Relaxed point defects in NOF (P212121)

Each is one defect in a periodic cell, named by the atoms that it adds and removes. Nearby atoms may have rearranged, and its site needn't be the most stable one. Unless it was free, the lattice is the bulk crystal's, which may come from another functional.

One interstitial N atom (F32N33O32, charge +3), loosely relaxed in r2SCAN+rVV10:
97
Lattice="7.6732 8.3012 0 7.6732 -8.3012 0 7.6732 0 -10.0803" pbc="T T T"
N 18.347 -4.749 -9.898
N 12.101 4.208 -9.583
N 12.812 -0.575 -9.442
F 14.975 5.867 -9.352
F 11.392 1.434 -9.333
N 12.069 -4.206 -9.15
F 19.248 -2.735 -9.217
N 16.205 -0.031 -9.167
N 19.897 0.041 -9.221
F 18.993 1.597 -9.166
N 8.353 0.058 -9.146
F 15.671 1.707 -9.08
N 16.114 4.008 -9.146
F 11.372 -2.608 -8.995
F 15.145 -2.423 -8.966
N 15.538 -4.041 -8.92
F 15.274 -6.832 -8.76
O 12.835 3.702 -8.838
O 13.378 -0.471 -8.493
O 12.887 -4.306 -8.391
O 9.163 -0.165 -8.39
O 17.044 -0.172 -8.446
O 20.654 0.047 -8.399
O 16.821 4.186 -8.316
O 16.351 -4.202 -8.156
O 13.696 1.848 -6.784
O 13.682 5.971 -6.75
O 9.83 1.898 -6.592
O 17.574 1.856 -6.561
O 17.588 -2.292 -6.472
O 10.005 -2.169 -6.517
F 11.595 -0.516 -6.507
F 11.361 3.581 -6.499
O 13.703 -6.444 -6.44
O 13.828 -2.348 -6.447
F 15.23 3.506 -6.431
F 11.39 -4.74 -6.287
F 7.575 -0.717 -6.262
F 15.346 -0.63 -6.336
F 19.158 -0.639 -6.326
N 14.591 2.014 -6.114
F 15.241 -4.806 -6.007
N 6.857 -2.206 -6.015
N 10.96 -1.949 -5.957
N 10.774 2.131 -6.011
N 10.819 -6.247 -5.931
N 14.719 -2.076 -5.807
N 6.923 1.984 -5.761
N 10.798 6.25 -5.809
N 8.989 -4.259 -4.28
N 12.816 0.108 -4.281
N 12.772 4.138 -4.291
N 8.792 -0.027 -4.212
N 16.553 0.085 -4.167
N 12.773 -4.139 -4.141
N 5 0.019 -4.084
N 8.968 4.09 -4.042
F 13.489 2.721 -3.873
F 5.636 -1.475 -3.764
F 9.724 -5.596 -3.66
O 8.069 -4.026 -3.663
F 9.634 -1.49 -3.715
F 13.297 -1.374 -3.749
O 11.865 0.404 -3.744
F 9.539 2.566 -3.678
O 15.65 0.369 -3.55
F 5.799 2.751 -3.604
O 11.862 4.293 -3.634
F 9.455 6.923 -3.634
O 11.873 -3.902 -3.501
O 7.917 0.121 -3.529
O 4.099 0.185 -3.42
O 8.115 4.338 -3.344
O 7.324 -2.297 -1.731
O 11.406 -1.365 -1.701
O 11.322 2.275 -1.659
O 7.287 -5.998 -1.582
O 3.314 -2.165 -1.626
N 10.294 -1.435 -1.62
O 7.519 2.128 -1.609
O 7.308 6.424 -1.57
O 4.136 2.084 -1.429
F 5.58 -3.738 -1.206
N 6.331 -2.234 -1.204
F 9.629 0.233 -1.236
F 13.395 0.647 -1.089
N 10.475 2.146 -0.96
F 10.189 -4.042 -0.882
F 9.515 4.36 -0.86
F 4.998 4.586 -0.876
N 6.452 -6.117 -0.84
N 10.204 6.065 -0.834
F 9.709 -6.643 -0.735
F 6.075 0.31 -0.727
N 6.815 2.092 -0.748
N 6.61 6.569 -0.705
N 3.401 2.187 -0.531

F in place of one O atom (F33N32O31, charge +1), loosely relaxed in r2SCAN+rVV10:
96
Lattice="7.6732 8.3012 0 7.6732 -8.3012 0 7.6732 0 -10.0803" pbc="T T T"
N 12.191 -4.165 -9.214
N 16.04 -4.162 -9.223
N 8.458 -0.078 -9.207
N 12.197 -0.045 -9.236
N 16.006 -0.026 -9.181
N 12.193 4.112 -9.166
N 15.987 4.142 -9.187
N 19.879 -0.044 -9.116
F 15.414 -2.682 -8.851
F 11.54 1.436 -8.864
F 15.343 1.461 -8.867
F 15.433 -6.938 -8.785
F 11.52 -2.685 -8.846
F 19.241 1.444 -8.817
F 15.365 5.629 -8.756
F 19.27 -2.697 -8.737
O 13.099 -4.327 -8.563
O 16.951 -4.349 -8.58
O 13.096 -0.223 -8.576
O 16.901 3.927 -8.561
O 9.341 -0.266 -8.526
O 16.907 -0.175 -8.516
O 13.103 3.884 -8.537
O 20.771 -0.206 -8.439
O 13.835 -6.315 -6.652
O 17.554 1.913 -6.656
O 9.868 -2.415 -6.59
O 13.726 -2.217 -6.636
O 17.588 -2.219 -6.587
O 13.754 1.814 -6.609
O 10.026 1.987 -6.638
O 13.697 5.989 -6.553
F 11.491 -4.8 -6.305
F 15.345 -4.632 -6.344
F 11.277 -0.654 -6.235
F 15.36 -0.643 -6.224
F 15.237 3.532 -6.218
F 11.527 3.695 -6.23
N 10.874 -2.238 -6.1
N 10.804 -6.274 -6.014
F 19.242 -0.529 -6.021
N 14.659 1.983 -5.958
N 7.063 2.183 -5.997
N 10.906 2.155 -5.954
N 14.61 -2.122 -5.943
N 10.704 6.141 -5.804
N 6.667 -2.462 -5.652
F 8.325 -0.298 -5.578
N 4.885 0.16 -4.395
F 5.924 -1.69 -4.254
N 8.921 0.021 -4.324
N 12.758 -4.16 -4.154
N 16.486 0.092 -4.156
N 12.701 0.045 -4.114
N 8.909 4.255 -4.095
N 8.921 -4.194 -4.049
N 12.776 4.058 -4.04
F 5.607 2.583 -3.864
F 9.582 2.773 -3.871
F 9.637 6.892 -3.92
F 9.575 -5.683 -3.804
F 13.342 -1.454 -3.82
F 9.195 -1.277 -3.841
F 13.419 2.559 -3.76
F 7.83 0.392 -3.585
O 11.869 -3.941 -3.494
O 4.182 0.155 -3.539
O 11.779 0.186 -3.476
O 7.981 4.343 -3.453
O 8.009 -4.073 -3.391
O 15.633 0.145 -3.428
O 11.892 4.223 -3.356
O 3.529 -1.884 -1.633
O 7.363 -1.805 -1.623
O 11.131 2.224 -1.554
O 3.521 2.324 -1.574
O 7.321 2.264 -1.592
O 7.331 -6.069 -1.493
O 11.25 -1.804 -1.507
O 7.344 6.419 -1.532
F 9.653 -3.428 -1.299
F 2.006 0.632 -1.289
F 5.738 0.606 -1.349
F 9.583 0.567 -1.264
F 5.847 -3.481 -1.246
F 13.438 0.594 -1.201
F 5.777 4.773 -1.23
F 9.641 4.796 -1.238
N 6.404 2.093 -0.96
N 10.291 -6.172 -0.923
N 2.64 -2.025 -0.947
N 6.484 -1.98 -0.936
N 14.113 -2.047 -0.876
N 10.212 2.057 -0.919
N 6.419 -6.232 -0.845
N 10.359 -2 -0.839

F in place of one N atom (F33N31O32, charge +3, atomic moments summing to 0.9 μB), loosely relaxed in r2SCAN+rVV10:
96
Lattice="7.6729 8.3011 0 7.6729 -8.3011 0 7.6729 0 -10.0797" pbc="T T T"
F 14.432 -6.228 -9.684
N 16.167 -4.135 -9.47
F 15.029 -2.238 -9.367
N 12.545 -0.256 -9.279
N 16.077 -0.045 -9.292
F 8.181 -0.033 -9.171
F 15.104 1.752 -9.198
N 12.249 4.172 -9.153
N 19.879 -0.041 -9.147
N 16.046 4.204 -9.145
F 19.127 -2.583 -9.012
F 11.584 -2.513 -8.852
F 19.168 1.447 -8.928
N 12.07 -4.101 -8.833
F 15.342 5.666 -8.808
O 9.458 -0.357 -8.716
F 10.112 0.9 -8.697
O 16.843 -4.147 -8.586
O 13.309 -0.221 -8.462
O 16.8 -0.065 -8.451
O 20.772 -0.133 -8.463
O 13.102 -4.175 -8.38
O 16.918 4.046 -8.444
O 13.078 4.13 -8.399
O 13.841 1.906 -6.659
O 13.741 -6.428 -6.593
O 17.665 -2.273 -6.621
O 9.889 -2.249 -6.554
O 17.644 1.914 -6.59
O 13.823 6.132 -6.591
O 13.778 -2.247 -6.499
F 11.377 3.429 -6.466
F 15.301 -4.771 -6.309
F 11.434 -0.568 -6.34
F 15.389 -0.627 -6.299
F 19.166 -0.58 -6.269
O 9.775 1.804 -6.321
F 11.501 -4.721 -6.167
F 7.726 -0.557 -6.156
F 15.339 3.582 -6.236
N 14.718 2.073 -5.966
N 10.85 -6.239 -5.901
N 14.701 -2.078 -5.871
N 7.046 -2.047 -5.918
N 10.815 -2.049 -5.943
N 6.958 2.064 -5.923
N 10.878 6.217 -5.946
N 10.739 2.059 -5.792
N 12.734 4.159 -4.29
N 8.996 -4.102 -4.174
N 12.76 0.03 -4.181
N 12.778 -4.14 -4.089
N 5.144 -0.012 -4.133
N 16.648 0.034 -4.136
N 8.853 4.23 -4.068
N 8.945 0.066 -4.046
F 13.476 2.73 -3.924
F 9.631 -5.592 -3.824
F 5.852 -1.512 -3.82
F 5.755 2.65 -3.816
F 9.61 6.835 -3.826
F 9.627 -1.424 -3.738
F 13.375 -1.416 -3.695
F 9.497 2.743 -3.67
O 11.865 4.306 -3.58
O 8.106 -3.909 -3.508
O 4.252 0.116 -3.458
O 15.721 0.184 -3.511
O 11.877 0.289 -3.522
O 11.902 -3.984 -3.395
O 8.051 0.217 -3.373
O 7.932 4.407 -3.442
O 7.636 -6.023 -1.67
O 7.531 -1.903 -1.651
O 3.64 -2.024 -1.592
O 11.216 -1.953 -1.59
O 10.934 2.231 -1.591
O 3.766 2.196 -1.528
O 7.293 2.216 -1.505
O 7.377 6.387 -1.52
F 2.236 0.546 -1.436
F 13.449 1.068 -1.336
F 9.683 4.702 -1.209
N 6.652 -6.094 -1.065
F 5.714 -4.991 -1.142
N 2.735 2.012 -1.079
F 5.829 4.711 -1.074
N 10.31 6.24 -1.077
N 6.68 -2.133 -0.966
F 9.535 0.393 -0.979
F 9.49 -3.632 -0.919
N 10.445 -1.945 -0.791
N 10.172 2.075 -0.792
N 6.485 6.26 -0.844
F 5.693 -0.021 -0.733
N 6.554 2.196 -0.673
